Relaxed structures from a DFT study of these cases:
- the etch step (*Si)GeI3 + I(g) → *Si• + GeI4(g) (I• breaking the last Ge-Si back bond, from the Ge side) on Si(111), with one H on each top Si atom
- the etch step I(g) → I (on the site's own Ge), with the surface's Ge-I parted (the first reaction of I• near the Ge-Si back bond of (*Si)GeI3) on Si(111), with one H on each top Si atom

They can include metastable forms and reference structures, such as a clean host or a free molecule. Learned potentials proposed many of the starting structures, and made any amorphous part.

A slab (GeH17I4Si54, net moment 1 μB), relaxed in r2SCAN+rVV10 with the first 27 atoms held:
76
Lattice="11.531 0 0 -5.7655 9.9861 0 0 0 27.5" pbc="T T F"
H 1.922 1.11 6
H 5.765 1.11 6
H 9.609 1.11 6
H 0 4.438 6
H 3.844 4.438 6
H 7.687 4.438 6
H -1.922 7.767 6
H 1.922 7.767 6
H 5.766 7.767 6
Si 1.922 1.11 7.496
Si 5.765 1.11 7.496
Si 9.609 1.11 7.496
Si 0 4.438 7.496
Si 3.844 4.438 7.496
Si 7.687 4.438 7.496
Si -1.922 7.767 7.496
Si 1.922 7.767 7.496
Si 5.766 7.767 7.496
Si 0 0 8.28
Si 3.844 0 8.28
Si 7.687 0 8.28
Si -1.922 3.329 8.28
Si 1.922 3.329 8.28
Si 5.766 3.329 8.28
Si -3.844 6.657 8.28
Si 0 6.657 8.28
Si 3.844 6.657 8.28
Si 3.844 0.012 10.623
Si 7.697 0.005 10.626
Si 11.521 0.005 10.627
Si 1.924 3.328 10.64
Si 5.764 3.328 10.639
Si 9.61 3.321 10.625
Si 0.013 6.652 10.624
Si 3.844 6.657 10.64
Si 7.674 6.652 10.623
Si 0 2.221 11.427
Si 3.844 2.226 11.448
Si 7.689 2.221 11.426
Si 1.932 5.541 11.448
Si 5.757 5.542 11.447
Si -1.922 5.552 11.369
Si -3.843 8.877 11.37
Si 0.001 8.877 11.37
Si 3.844 8.875 11.434
Si -1.922 5.533 13.704
Si -3.849 8.88 13.702
Si 0.006 8.878 13.703
Si 0 2.216 13.781
Si 3.845 2.199 13.822
Si 7.69 2.216 13.779
Si 1.912 5.553 13.822
Si 5.776 5.552 13.82
Si 3.844 8.875 13.791
Si -1.922 7.763 14.402
Si 1.91 1.077 14.532
Si 5.782 1.077 14.53
Si 9.611 1.11 14.547
Si -0.029 4.441 14.53
Si 7.717 4.44 14.53
Si 1.899 7.788 14.535
Si 5.79 7.788 14.532
Si 3.845 4.43 14.581
H 1.883 0.964 16.013
H 5.812 0.967 16.011
H 9.61 1.115 16.042
H -0.139 4.495 16.013
H 7.821 4.492 16.014
H -1.921 7.806 15.99
H 1.796 7.853 16.018
H 5.895 7.855 16.015
Ge 3.845 4.413 17.029
I -1.882 8.802 17.805
I 5.84 3.231 18.069
I 1.832 3.251 18.055
I 3.854 6.735 18.062

A slab (GeH17I4Si54, net moment 1 μB), relaxed in r2SCAN+rVV10 with the first 27 atoms held:
76
Lattice="11.531 0 0 -5.7655 9.9861 0 0 0 27.5" pbc="T T F"
H 1.922 1.11 6
H 5.765 1.11 6
H 9.609 1.11 6
H 0 4.438 6
H 3.844 4.438 6
H 7.687 4.438 6
H -1.922 7.767 6
H 1.922 7.767 6
H 5.766 7.767 6
Si 1.922 1.11 7.496
Si 5.765 1.11 7.496
Si 9.609 1.11 7.496
Si 0 4.438 7.496
Si 3.844 4.438 7.496
Si 7.687 4.438 7.496
Si -1.922 7.767 7.496
Si 1.922 7.767 7.496
Si 5.766 7.767 7.496
Si 0 0 8.28
Si 3.844 0 8.28
Si 7.687 0 8.28
Si -1.922 3.329 8.28
Si 1.922 3.329 8.28
Si 5.766 3.329 8.28
Si -3.844 6.657 8.28
Si 0 6.657 8.28
Si 3.844 6.657 8.28
Si 3.844 0.009 10.631
Si 7.682 -0.001 10.62
Si -1.923 3.333 10.62
Si 1.931 3.335 10.638
Si 5.755 3.334 10.636
Si 3.843 6.646 10.638
Si 0.01 6.652 10.631
Si 7.68 6.653 10.631
Si -5.761 9.984 10.621
Si 0 2.22 11.386
Si 7.685 2.221 11.388
Si -1.92 5.553 11.401
Si -3.838 8.874 11.402
Si -0.003 8.873 11.401
Si 3.843 8.876 11.386
Si 3.844 2.224 11.457
Si 1.928 5.544 11.463
Si 5.761 5.545 11.456
Si 0.015 2.227 13.728
Si 7.681 2.224 13.729
Si -1.921 5.553 13.741
Si -3.837 8.873 13.744
Si -0.004 8.873 13.742
Si 3.845 8.859 13.729
Si 3.849 2.204 13.835
Si 1.913 5.552 13.845
Si 5.78 5.551 13.834
Si 9.614 1.106 14.41
Si 1.898 1.091 14.53
Si 5.798 1.089 14.531
Si -0.03 4.423 14.535
Si 7.721 4.422 14.53
Si -1.919 7.766 14.523
Si 1.92 7.8 14.535
Si 5.77 7.797 14.53
Si 3.85 4.434 14.6
H 5.886 1.049 16.014
H 1.802 1.057 16.016
H 9.585 1.126 16.005
H -0.113 4.355 16.02
H 7.797 4.369 16.013
H -1.918 7.764 16.017
H 1.938 7.906 16.02
H 5.751 7.896 16.015
Ge 3.868 4.423 17.069
I 8.875 1.594 17.86
I 3.874 2.107 18.117
I 1.861 5.579 18.118
I 5.877 5.573 18.12
